Relaxed structures from a DFT study of self-trapped holes (a peroxide at charge +2) in amorphous In-Ga-Zn oxide (In:Ga:Zn = 2:1:1)

They can include metastable forms and reference structures, such as a clean host or a free molecule. Learned potentials proposed many of the starting structures, and made any amorphous part.

A periodic cell (Ga18In36O99Zn18, charge +2), relaxed in r2SCAN:
171
Lattice="13.1901 0 0 0 13.1901 0 0 0 13.1901" pbc="T T T"
O 1.955 1.406 0.089
O 12.995 12.915 0.053
In 7.096 2.037 0.207
O 6.505 4.073 0.209
O 11.089 1.83 0.325
O 9.896 11.436 0.348
O 2.939 4.315 0.365
O 1.252 10.298 0.364
Ga 9.373 4.861 0.569
O 11.18 4.984 0.706
In 9.788 9.487 0.723
In 5.735 11.604 0.666
Zn 4.744 4.233 0.929
O 4.742 2.236 1.033
O 4.229 10.184 1.027
O 11.795 8.833 1.131
Ga 1.998 2.956 1.152
O 8.738 3.183 1.219
O 0.192 3.35 1.171
Zn 7.318 7.209 1.249
O 2.424 6.928 1.383
In 4.015 8.25 1.613
Zn 12.477 1.627 1.674
In 0.572 11.845 1.692
Zn 9.901 1.825 1.962
O 8.39 5.755 1.979
O 7.111 1.106 2.141
O 8.585 8.509 2.098
O 7.198 11.327 2.145
O 4.477 12.828 2.054
Ga 5.271 1.23 2.463
In 12.04 4.61 2.583
O 5.899 7.891 2.566
O 9.793 0.071 2.743
In 7.458 3.983 2.734
O 5.498 4.667 2.836
O 13.164 0.364 2.913
O 2.501 2.531 2.857
Zn 7.007 9.553 2.898
O 12.29 10.93 2.943
Ga 8.03 12.812 2.883
Ga 12.069 9.115 2.982
O 2.018 11.28 3.006
O 11.274 2.733 3.057
In 1.769 6.727 3.425
O 3.132 8.341 3.511
Ga 3.589 12.059 3.463
In 9.191 6.986 3.584
O 0.588 4.991 3.663
O 10.883 5.851 3.805
O 0.051 7.951 3.755
Zn 1.38 1.349 3.936
In 11.43 12.63 3.966
O 5.172 2.006 4.076
In 3.808 3.628 4.057
In 5.323 6.502 4.055
O 10.574 8.602 4.101
O 8.341 3.026 4.306
O 3.423 5.637 4.344
O 4.712 10.808 4.254
O 2.706 0.021 4.702
O 7.566 13 4.688
Zn 10.274 2.775 4.76
O 7.425 6.642 4.839
O 7.426 9.823 4.76
Zn 1.25 11.624 4.763
Ga 3.705 9.353 4.9
Zn 9.36 9.738 5.141
In 11.931 7.118 5.235
In 6.815 1.995 5.334
O 10.314 11.355 5.33
O 10.69 0.934 5.445
O 0.654 2.15 5.515
In 0.336 4.168 5.603
O 4.767 7.925 5.608
In 6.233 11.479 5.594
O 2.293 10.231 5.693
O 12.918 12.294 5.659
O 3.192 2.997 5.989
O 11.49 3.704 6.003
O 5.953 3.948 6.067
O 5.241 0.073 6.322
O 0.301 6.117 6.33
In 6.894 8.431 6.27
In 9.169 12.949 6.278
Zn 12.415 1.18 6.358
In 3.31 0.923 6.538
Zn 7.36 5.309 6.46
O 10.429 6.496 6.597
O 12.127 8.745 6.83
In 11.881 10.854 6.802
O 7.806 1.36 7.045
O 8.841 9.066 6.983
O 5.519 9.981 7.039
Ga 4.447 3.752 7.123
O 8.759 4.196 7.134
Ga 10.518 4.756 7.143
O 7.637 11.805 7.267
O 6.434 6.811 7.524
In 4.224 7.219 7.541
Zn 0.497 7.608 7.539
In 2.115 10.616 7.649
Zn 10.252 7.931 7.811
O 2.332 8.265 7.821
O 10.409 11.955 7.968
O 2.448 12.793 7.967
In 6.326 0.131 8.075
O 4.591 2.18 8.125
O 3.887 5.229 8.067
O 12.679 1.18 8.245
O 0.135 10.947 8.43
In 8.249 2.726 8.578
In 8.722 10.47 8.591
Zn 0.564 12.972 8.849
O 11.212 4.474 8.856
O 9.955 1.637 8.99
In 5.292 10.126 9.094
Zn 7.168 7.224 9.289
O 9.079 6.989 9.446
O 10.511 9.307 9.35
Ga 10.09 13.067 9.419
In 11.851 2.562 9.512
O 4.501 8.197 9.45
O 3.089 10.484 9.458
O 0.276 7.913 9.579
O 7.201 9.291 9.638
O 5.428 12.15 9.603
O 6.739 1.399 9.726
Zn 12.434 9.731 9.711
Ga 5.033 2.201 9.922
O 7.996 4.217 9.904
Zn 4.146 5.155 9.968
In 2.326 8.452 10.001
O 8.631 12.078 9.968
In 3.252 12.496 10.133
In 9.832 5.139 10.369
O 5.934 6.421 10.586
O 1.214 12.828 10.647
Ga 9.96 8.1 10.676
O 3.791 1.213 10.783
O 5.092 3.765 10.808
O 11.034 0.196 10.991
O 3.071 6.438 10.982
Ga 12.926 6.764 10.994
O 11.142 6.754 11.1
In 7.096 12.816 11.141
O 13.129 2.269 11.226
O 10.635 3.3 11.264
Ga 4.609 7.545 11.292
In 6.846 4.814 11.504
O 0.379 5.168 11.643
Zn 7.348 9.369 11.629
O 12.179 10.04 11.633
O 3.36 8.968 11.776
Ga 0.732 0.795 11.968
Ga 10.163 1.613 11.96
O 8.418 1.174 12.057
O 9.066 8.712 12.12
O 6.619 10.997 12.109
O 8.733 5.512 12.211
O 0.712 7.731 12.249
O 3.534 12.03 12.259
In 11.431 11.869 12.35
In 12.314 3.721 12.559
O 5.954 0.331 12.778
In 3.901 0.864 12.836
In 1.979 6.006 12.779
O 6.462 7.931 12.918
Ga 2.977 10.412 12.863
Ga 13.095 9.161 13.004
O 5.116 7.278 13.1

A periodic cell (Ga18In36O99Zn18, charge +2), relaxed in HSE06:
171
Lattice="13.1901 0 0 0 13.1901 0 0 0 13.1901" pbc="T T T"
O 13.024 12.896 0.045
O 1.972 1.427 0.067
O 6.481 4.031 0.133
In 7.099 2.029 0.204
O 11.074 1.795 0.335
O 2.937 4.33 0.381
O 1.254 10.301 0.382
O 9.947 11.408 0.385
Ga 9.352 4.845 0.562
O 11.159 4.958 0.703
In 9.804 9.466 0.716
In 5.742 11.608 0.678
Zn 4.754 4.206 0.927
O 4.727 2.216 1.042
O 4.235 10.184 0.995
Ga 1.996 2.961 1.147
O 11.797 8.841 1.149
O 8.707 3.184 1.234
O 0.189 3.352 1.163
Zn 7.309 7.202 1.26
O 2.445 6.942 1.378
In 4.012 8.274 1.624
Zn 12.464 1.654 1.703
In 0.567 11.849 1.703
Zn 9.888 1.816 1.958
O 8.387 5.745 1.983
O 7.124 1.084 2.123
O 8.595 8.496 2.089
O 4.503 12.817 2.083
O 7.196 11.323 2.151
Ga 5.294 1.221 2.459
In 12.018 4.627 2.575
O 5.886 7.89 2.567
O 9.795 0.066 2.769
In 7.474 3.985 2.769
O 5.527 4.665 2.827
O 13.157 0.367 2.919
O 2.488 2.55 2.856
Zn 7.033 9.546 2.899
Ga 8.036 12.801 2.887
O 11.252 2.758 3.046
Ga 12.07 9.118 2.994
O 12.31 10.929 2.965
O 2.025 11.318 3.006
In 1.767 6.734 3.401
O 3.122 8.35 3.513
Ga 3.594 12.073 3.485
O 0.558 5.024 3.648
In 9.191 6.989 3.575
O 10.88 5.874 3.799
O 0.05 7.952 3.763
Zn 1.386 1.358 3.952
In 3.815 3.617 4.042
In 5.322 6.502 4.043
In 11.436 12.621 3.974
O 5.206 2.022 4.059
O 10.567 8.601 4.102
O 8.33 3.007 4.32
O 3.435 5.628 4.289
O 4.7 10.816 4.283
O 2.718 0.033 4.724
O 7.568 12.983 4.689
Zn 10.274 2.759 4.763
O 7.42 6.641 4.826
O 7.429 9.812 4.763
Zn 1.253 11.621 4.765
Ga 3.699 9.352 4.905
In 11.926 7.129 5.237
Zn 9.365 9.737 5.162
O 10.325 11.352 5.342
In 6.811 1.99 5.355
O 10.695 0.921 5.45
O 0.626 2.196 5.495
In 0.292 4.194 5.575
O 4.756 7.916 5.606
In 6.243 11.473 5.59
O 2.296 10.235 5.708
O 12.918 12.286 5.666
O 3.216 2.974 5.958
O 11.469 3.719 5.997
O 5.959 3.928 6.096
O 5.276 0.071 6.344
O 0.279 6.118 6.33
In 6.89 8.428 6.262
In 9.175 12.938 6.263
Zn 12.423 1.196 6.361
Zn 7.347 5.307 6.472
In 3.353 0.917 6.551
O 10.449 6.498 6.611
O 12.128 8.762 6.83
In 11.884 10.865 6.815
O 7.825 1.347 7.043
O 8.826 9.062 6.995
O 5.542 9.975 7.031
Ga 4.429 3.751 7.114
O 8.755 4.201 7.146
Ga 10.511 4.76 7.151
O 7.657 11.79 7.248
O 6.429 6.826 7.519
In 4.223 7.221 7.534
Zn 0.494 7.614 7.538
In 2.103 10.646 7.647
Zn 10.24 7.932 7.817
O 2.334 8.26 7.815
O 3.874 5.239 8.041
O 10.406 11.948 7.979
O 2.458 12.801 7.961
In 6.376 0.091 8.084
O 4.54 2.185 8.115
O 12.685 1.204 8.25
O 0.138 10.953 8.433
In 8.265 2.716 8.57
In 8.72 10.465 8.593
Zn 0.583 13.002 8.846
O 11.194 4.454 8.862
O 9.956 1.631 9.017
In 5.295 10.122 9.072
Zn 7.155 7.241 9.292
O 4.5 8.2 9.44
O 10.502 9.302 9.36
O 3.106 10.493 9.424
Ga 10.076 13.058 9.425
In 11.845 2.561 9.52
O 9.066 6.978 9.458
O 0.295 7.918 9.609
O 7.194 9.306 9.646
O 5.437 12.133 9.595
O 6.73 1.393 9.699
Zn 12.43 9.731 9.723
Ga 5.029 2.19 9.891
O 8.014 4.187 9.905
O 8.588 12.097 9.93
Zn 4.1 5.154 9.951
In 2.336 8.468 9.966
In 3.264 12.491 10.131
In 9.827 5.127 10.376
O 5.926 6.429 10.592
O 1.24 12.857 10.636
O 5.09 3.771 10.734
Ga 9.955 8.083 10.674
O 3.82 1.194 10.78
O 11.003 0.163 11.006
O 3.061 6.441 10.989
Ga 12.93 6.763 11.015
O 11.145 6.74 11.07
O 13.107 2.256 11.233
In 7.09 12.821 11.151
O 10.64 3.293 11.28
Ga 4.588 7.546 11.279
In 6.835 4.803 11.46
Zn 7.353 9.382 11.641
O 12.203 10.056 11.648
O 0.383 5.164 11.656
O 3.316 8.979 11.744
Ga 0.741 0.797 11.969
Ga 10.162 1.603 11.962
O 8.412 1.175 12.055
O 9.086 8.724 12.114
O 6.657 11.022 12.14
O 8.719 5.488 12.203
O 0.669 7.698 12.312
O 3.52 12.035 12.251
In 11.446 11.869 12.372
In 12.316 3.718 12.559
O 5.949 0.332 12.784
In 3.905 0.861 12.826
In 1.978 6.009 12.789
O 6.477 7.935 12.921
Ga 2.967 10.415 12.851
Ga 13.1 9.166 13.022
O 5.132 7.387 13.074

A periodic cell (Ga18In36O99Zn18, charge +1, net moment 1 μB), relaxed in r2SCAN:
171
Lattice="13.1901 0 0 0 13.1901 0 0 0 13.1901" pbc="T T T"
O 12.995 12.903 0.033
O 1.956 1.391 0.085
In 7.101 2.024 0.203
O 6.52 4.023 0.157
O 11.085 1.825 0.31
O 4.847 6.52 0.312
O 1.252 10.296 0.345
O 9.932 11.434 0.345
O 2.902 4.318 0.388
Ga 9.329 4.897 0.531
In 5.681 11.563 0.631
O 11.145 4.99 0.674
In 9.763 9.479 0.68
Zn 4.757 4.436 0.83
O 4.71 2.297 1.013
Zn 6.994 7.245 1.012
O 11.783 8.821 1.085
O 4.198 10.141 1.129
Ga 1.995 2.945 1.154
O 8.746 3.206 1.21
O 0.179 3.344 1.152
O 2.186 7.002 1.407
In 3.944 8.143 1.587
Zn 12.471 1.633 1.662
In 0.564 11.837 1.68
O 8.232 5.81 1.832
Zn 9.89 1.83 1.943
O 8.452 8.493 1.927
O 4.448 12.853 2.017
O 7.09 1.126 2.136
O 7.156 11.345 2.117
Ga 5.24 1.266 2.426
In 11.991 4.617 2.555
O 5.842 7.923 2.56
O 9.77 0.076 2.726
In 7.447 4.01 2.701
O 5.481 4.646 2.843
Zn 6.958 9.555 2.841
O 13.152 0.362 2.897
O 2.47 2.519 2.864
Ga 12.031 9.113 2.935
O 12.26 10.927 2.898
Ga 8.003 12.816 2.852
O 11.264 2.728 3.039
O 1.997 11.29 3.015
In 9.091 7.022 3.407
Ga 3.584 12.06 3.432
In 1.706 6.728 3.457
O 3.094 8.32 3.513
O 0.523 4.99 3.652
O 10.779 5.871 3.721
O 13.18 7.96 3.755
Zn 1.368 1.331 3.942
In 11.422 12.623 3.935
In 3.802 3.621 4.034
In 5.308 6.496 4.019
O 10.497 8.604 3.991
O 5.142 1.976 4.07
O 4.703 10.813 4.229
O 8.323 3.023 4.269
O 3.397 5.63 4.318
O 2.71 0.016 4.702
Zn 10.251 2.767 4.736
O 7.421 9.811 4.706
O 7.561 12.991 4.663
O 7.411 6.626 4.784
Zn 1.283 11.627 4.802
Ga 3.704 9.348 4.868
Zn 9.351 9.742 5.088
In 11.863 7.096 5.184
In 6.804 1.983 5.303
O 10.324 11.344 5.303
O 10.691 0.93 5.424
O 0.643 2.136 5.52
In 0.329 4.155 5.583
O 4.788 7.926 5.57
In 6.234 11.461 5.562
O 12.912 12.291 5.639
O 2.323 10.234 5.713
O 11.48 3.713 5.946
O 3.188 2.99 5.973
O 5.965 3.915 6.082
In 6.916 8.415 6.23
In 9.173 12.936 6.241
O 5.251 0.052 6.311
O 0.283 6.122 6.275
Zn 12.419 1.134 6.352
Zn 7.371 5.299 6.428
In 3.324 0.902 6.544
O 10.422 6.478 6.585
O 12.132 8.726 6.775
In 11.897 10.833 6.782
O 8.861 9.069 6.934
O 7.803 1.333 7.011
O 5.553 9.974 7.014
Ga 4.437 3.742 7.116
O 8.77 4.163 7.077
Ga 10.52 4.737 7.113
O 7.659 11.786 7.228
O 6.489 6.798 7.502
In 4.26 7.22 7.498
Zn 0.523 7.595 7.509
In 2.152 10.519 7.697
Zn 10.263 7.933 7.768
O 2.36 8.246 7.809
O 10.428 11.947 7.938
O 2.491 12.728 7.979
In 6.341 0.081 8.058
O 4.545 2.151 8.102
O 3.925 5.235 8.058
O 12.7 1.136 8.243
O 0.16 10.922 8.402
In 8.257 2.7 8.524
In 8.752 10.466 8.553
O 11.232 4.447 8.815
Zn 0.614 12.936 8.834
O 9.973 1.628 8.945
In 5.316 10.063 9.082
Zn 7.122 7.245 9.314
O 10.567 9.295 9.282
O 9.065 6.985 9.414
O 4.595 8.132 9.374
Ga 10.109 13.061 9.386
In 11.869 2.539 9.493
O 3.105 10.411 9.537
O 0.374 7.886 9.552
O 7.259 9.311 9.616
O 5.446 12.101 9.591
O 6.726 1.383 9.687
Zn 12.512 9.678 9.689
O 8.03 4.194 9.839
Ga 5.008 2.182 9.888
O 8.63 12.095 9.92
Zn 4.265 5.283 9.961
In 2.525 8.313 10.062
In 3.287 12.438 10.158
In 9.851 5.138 10.317
Ga 9.998 8.092 10.602
O 1.249 12.813 10.649
O 5.108 3.759 10.729
O 5.958 6.407 10.674
O 3.811 1.168 10.785
Ga 12.971 6.758 10.947
O 11.035 0.187 10.969
O 11.18 6.743 11.02
O 3.184 6.452 11.07
In 7.11 12.843 11.117
O 13.136 2.257 11.215
O 10.65 3.292 11.231
In 6.879 4.727 11.449
O 0.398 5.168 11.633
Zn 7.389 9.396 11.602
O 12.211 10.032 11.594
Ga 4.826 7.447 11.793
Ga 10.175 1.61 11.94
O 3.485 8.868 11.922
Ga 0.74 0.785 11.957
O 8.423 1.192 12.028
O 9.147 8.785 12.019
O 8.74 5.511 12.139
O 6.708 11.04 12.118
O 0.743 7.744 12.196
In 11.448 11.846 12.315
O 3.605 11.977 12.303
In 12.317 3.733 12.538
O 6.274 8.304 12.737
O 5.96 0.327 12.77
In 3.909 0.867 12.847
In 1.998 6.017 12.793
Ga 3.003 10.359 12.91
Ga 13.107 9.144 12.977

A periodic cell (Ga18In36O99Zn18, charge +1, net moment 1 μB), relaxed in HSE06:
171
Lattice="13.1901 0 0 0 13.1901 0 0 0 13.1901" pbc="T T T"
O 13.034 12.896 0.03
O 1.977 1.426 0.058
O 6.502 3.995 0.099
In 7.109 2.021 0.202
O 4.738 6.594 0.239
O 11.071 1.786 0.322
O 2.91 4.344 0.398
O 1.263 10.304 0.359
O 9.985 11.416 0.371
Ga 9.319 4.879 0.525
In 5.705 11.582 0.64
O 11.133 4.965 0.672
In 9.792 9.471 0.667
Zn 4.77 4.355 0.856
O 4.696 2.268 1.033
Zn 7.078 7.279 1.015
Ga 1.998 2.963 1.145
O 0.18 3.346 1.145
O 11.795 8.831 1.102
O 4.22 10.146 1.079
O 8.721 3.208 1.228
O 2.209 7.019 1.396
In 3.943 8.183 1.587
Zn 12.466 1.654 1.684
In 0.567 11.841 1.693
O 8.258 5.807 1.844
Zn 9.882 1.821 1.941
O 8.488 8.499 1.936
O 7.108 1.102 2.119
O 7.16 11.34 2.13
O 4.481 12.834 2.05
Ga 5.269 1.248 2.427
In 11.975 4.631 2.55
O 5.843 7.913 2.531
In 7.469 4.026 2.733
O 9.775 0.071 2.753
O 5.511 4.649 2.836
Zn 6.979 9.549 2.847
O 13.15 0.364 2.904
O 2.46 2.547 2.86
O 12.284 10.926 2.919
Ga 8.013 12.805 2.862
O 11.249 2.751 3.03
Ga 12.039 9.116 2.95
O 2.009 11.319 3.015
In 1.71 6.733 3.424
In 9.105 7.025 3.416
O 3.104 8.321 3.513
Ga 3.593 12.07 3.456
O 0.497 5.024 3.642
O 10.79 5.893 3.723
O 13.187 7.962 3.764
In 11.431 12.616 3.944
Zn 1.379 1.347 3.953
In 3.814 3.611 4.021
In 5.302 6.509 3.998
O 10.502 8.605 4.003
O 5.179 1.99 4.057
O 8.316 3.019 4.284
O 3.41 5.621 4.257
O 4.693 10.815 4.262
O 2.721 0.026 4.72
Zn 10.257 2.753 4.739
O 7.422 9.799 4.715
O 7.563 12.977 4.668
O 7.405 6.629 4.768
Zn 1.289 11.629 4.803
Ga 3.697 9.344 4.88
Zn 9.356 9.739 5.112
In 11.87 7.11 5.193
In 6.808 1.985 5.323
O 10.333 11.342 5.312
O 10.696 0.918 5.43
O 0.618 2.183 5.498
In 0.286 4.181 5.56
O 4.773 7.914 5.577
In 6.241 11.455 5.567
O 12.912 12.284 5.645
O 2.321 10.231 5.725
O 3.214 2.965 5.943
O 11.459 3.728 5.949
O 5.969 3.896 6.106
In 6.908 8.413 6.227
In 9.178 12.925 6.229
O 5.28 0.042 6.343
O 0.268 6.122 6.284
Zn 12.429 1.15 6.353
Zn 7.353 5.296 6.433
In 3.365 0.895 6.556
O 10.447 6.483 6.599
O 12.131 8.747 6.783
In 11.898 10.845 6.794
O 8.844 9.062 6.949
O 7.822 1.323 7.01
O 5.569 9.964 7.016
Ga 4.421 3.742 7.107
O 8.761 4.176 7.101
Ga 10.51 4.743 7.125
O 7.677 11.769 7.21
O 6.477 6.811 7.493
In 4.263 7.228 7.515
Zn 0.522 7.6 7.514
In 2.135 10.544 7.694
Zn 10.248 7.931 7.782
O 2.364 8.25 7.816
O 3.91 5.245 8.029
O 10.424 11.937 7.951
O 2.493 12.737 7.966
In 6.392 0.044 8.072
O 4.503 2.163 8.097
O 12.707 1.165 8.245
O 0.156 10.929 8.407
In 8.27 2.69 8.52
In 8.743 10.457 8.561
O 11.213 4.431 8.826
Zn 0.627 12.964 8.829
O 9.975 1.623 8.969
In 5.316 10.067 9.07
Zn 7.123 7.245 9.306
O 10.542 9.288 9.31
O 9.058 6.967 9.429
O 4.586 8.148 9.401
Ga 10.092 13.054 9.391
In 11.863 2.539 9.501
O 3.111 10.428 9.501
O 0.372 7.895 9.573
O 7.246 9.308 9.618
O 5.45 12.088 9.585
O 6.72 1.374 9.665
Zn 12.492 9.684 9.701
Ga 5.009 2.168 9.863
O 8.048 4.153 9.86
Zn 4.215 5.254 9.946
O 8.586 12.116 9.878
In 2.499 8.337 10.033
In 3.293 12.439 10.15
In 9.845 5.122 10.331
O 5.93 6.376 10.624
Ga 9.976 8.073 10.62
O 1.268 12.842 10.637
O 5.1 3.75 10.685
O 3.829 1.156 10.775
O 11.008 0.161 10.98
O 3.144 6.465 11.029
O 11.176 6.733 11.008
Ga 12.966 6.761 10.967
In 7.109 12.837 11.138
O 13.119 2.251 11.219
O 10.66 3.286 11.25
In 6.861 4.724 11.416
Zn 7.371 9.392 11.617
O 12.228 10.055 11.613
O 0.399 5.174 11.65
Ga 4.789 7.477 11.672
Ga 10.175 1.603 11.944
O 3.454 8.899 11.869
Ga 0.758 0.795 11.956
O 8.421 1.19 12.032
O 9.132 8.751 12.047
O 8.724 5.487 12.138
O 0.715 7.733 12.23
O 6.743 11.06 12.153
In 11.472 11.861 12.338
O 3.587 11.997 12.289
In 12.327 3.733 12.537
O 6.238 8.18 12.72
O 5.954 0.344 12.774
In 3.917 0.876 12.829
In 2.009 6.032 12.786
Ga 3.004 10.377 12.888
Ga 13.117 9.158 12.992
